Relaxed crystal structures

Ta2PdSe6 (C2/m), relaxed in rev-vdW-DF2:
{"group": "C2/m", "cell": {"a": 12.576, "b": 3.38, "c": 10.508, "beta": 116.57}, "sites": [["Pd", "2a", 0, 0, 0], ["Ta", "4i", 0.3208, 0, 0.711], ["Se", "4i", 0.0058, 0, 0.2391], ["Se", "4i", 0.2196, 0, 0.1263], ["Se", "4i", 0.3411, 0, 0.461]]}

K3TaSe5 (P21), relaxed in rev-vdW-DF2:
{"group": "P2_1", "cell": {"a": 9.726, "b": 6.088, "c": 9.753, "beta": 120.02}, "sites": [["Ta", "2a", 0.0267, 0.982, 0.0053], ["Se", "2a", 0.2143, 0.2454, -0.0078], ["Se", "2a", 0.0075, 0.2296, 0.2183], ["Se", "2a", 0.778, 0.2253, 0.788], ["K", "2a", 0.6157, 0.2313, 0.0176], ["K", "2a", -0.0176, 0.2356, 0.6023], ["K", "2a", 0.3989, 0.2344, 0.3825], ["Se", "2a", 0.33, 0.0357, 0.6676], ["Se", "2a", 0.336, 0.4318, 0.6654]]}

Rb3TaS6 (P21), relaxed in rev-vdW-DF2:
{"group": "P2_1", "cell": {"a": 9.879, "b": 6.03, "c": 10.105, "beta": 112.31}, "sites": [["Ta", "2a", -0.0231, 0.022, -0.0092], ["S", "2a", 0.2007, 0.2711, 0.9914], ["S", "2a", -0.0099, 0.275, 0.1904], ["S", "2a", 0.8229, 0.2822, 0.8264], ["Rb", "2a", 0.6369, 0.2913, 0.0522], ["Rb", "2a", 1.0437, 0.2802, 0.6449], ["Rb", "2a", 0.352, 0.2484, 0.3595], ["S", "2a", 0.4416, 0.1302, 0.718], ["S", "2a", 0.375, 0.4614, 0.679], ["S", "2a", 0.2774, -0.0823, 0.5972]]}

K7Ba2Ta3Se15 (P21), relaxed in rev-vdW-DF2:
{"group": "P2_1", "cell": {"a": 9.762, "b": 18.108, "c": 9.76, "beta": 120.75}, "sites": [["Ta", "2a", 0.007, 0, -0.0019], ["Ta", "2a", 1.0106, 0.163, 0.9984], ["Ta", "2a", 1.0045, 0.8372, 0.9914], ["Se", "2a", 0.2273, 0.083, 0.9991], ["Se", "2a", 0.0152, 0.082, 0.2259], ["Se", "2a", 0.7786, 0.0829, 0.7824], ["Se", "2a", 0.2129, 0.4181, 0.9961], ["Se", "2a", 0.0043, 0.4179, 0.2281], ["Se", "2a", 0.7697, 0.4163, 0.7804], ["Se", "2a", 0.2146, 0.7482, 0.9953], ["Se", "2a", 0.0079, 0.751, 0.22], ["Se", "2a", 0.778, 0.751, 0.7828], ["Ba", "2a", 0.6288, 0.0851, 0.0151], ["K", "2a", 0.9887, 0.0892, 0.6108], ["K", "2a", 0.4054, 0.084, 0.3889], ["K", "2a", 0.6185, 0.4108, 0.0116], ["Ba", "2a", 0.9795, 0.4153, 0.6087], ["K", "2a", 0.3964, 0.4151, 0.3856], ["K", "2a", 0.6255, 0.7546, 0.0123], ["K", "2a", 0.9832, 0.7447, 0.6093], ["K", "2a", 0.3981, 0.7502, 0.3839], ["Se", "2a", 0.3381, 0.0144, 0.6752], ["Se", "2a", 0.3391, 0.1488, 0.6738], ["Se", "2a", 0.3202, 0.3513, 0.6654], ["Se", "2a", 0.3209, 0.4856, 0.6669], ["Se", "2a", 0.3333, 0.6821, 0.6693], ["Se", "2a", 0.3281, 0.8168, 0.6677]]}
